Tetragonal TlInSeBr6 from first principles

TlInSeBr6 was built from Tl2SeBr6 (I4/m; itself a constructed crystal) by replacing 50% of the Tl by In in an ordered pattern.

Method
The geometry is from HSE06 (our DFT code, 420 eV cutoff) under symmetry constraints. Values from r2SCAN (our DFT code) and the machine-learned potential PET-OMat-S follow a separate relaxation.

Computing times, on virtual CPUs of a shared AMD EPYC server
Method | k-points | One run
HSE06 (our DFT code) | 5×5×5 | 96 s on 4 CPUs
r2SCAN (our DFT code) | 5×5×5 | 79 s on 1 CPU
r2SCAN+rVV10 (VASP) | 5×5×5 | not given
TASK (GPAW) | 5×5×5 | not given
revM06 (VASP) | 2×2×2 | not given
PET-OMat-S | n/a | under 1 s on 1 CPU
One run is the wall time to compute the 9-atom cell from scratch, at fixed geometry with those k-points, plus any analysis of its bands, orbitals and charges, which differs between methods. Semilocal runs correct the energies, forces and stresses of revM06 (VASP) for a coarse k-mesh, and a single run's time leaves them out.

Spin-orbit coupling is left out of the properties listed below, though the crystal holds Tl. The formation energy's elemental references include the Br2 molecule. A review of the runs doubts the band gap from revM06 (VASP), as the step to a band edge, which was taken from another method's bands, may not hold here.

Structure
data_TlInSeBr6
_symmetry_space_group_name_H-M 'I-4'
_symmetry_Int_Tables_number 82
_cell_length_a 7.383
_cell_length_b 7.383
_cell_length_c 10.84
_cell_angle_alpha 90
_cell_angle_beta 90
_cell_angle_gamma 90
loop_
_atom_site_label
_atom_site_fract_x
_atom_site_fract_y
_atom_site_fract_z
Se1 0 0 0
Br1 0 0 0.237
Br2 0.2048 0.2806 0.0005
In1 0 0.5 0.25
Tl1 0.5 0 0.25

Se has 6 Br at 2.56 to 2.57 Å.

Properties
Band gap (eV): HSE06 gives 2.52, r2SCAN gives 1.72
Formation energy (eV/atom): HSE06 gives −0.494, r2SCAN gives −0.621, PET-OMat-S gives −0.595
Volume per atom (Å³): HSE06 gives 32.82, r2SCAN gives 31.62, PET-OMat-S gives 33.51
Harmonic-mean electron mass (m_e): r2SCAN gives 0.489

In HSE06 the gap is indirect. LDA in the program VASP disagrees on the volume per atom, giving 27.80 Å³. TASK in the program GPAW disagrees on the harmonic-mean electron mass, giving 0.677 m_e.

Stability
At 0 K, HSE06 finds a vibration that is very soft or unstable, though r2SCAN finds no imaginary vibration at the zone centre. The hybrid revM06 in the program VASP relaxes the crystal into a higher symmetry, or very nearly so.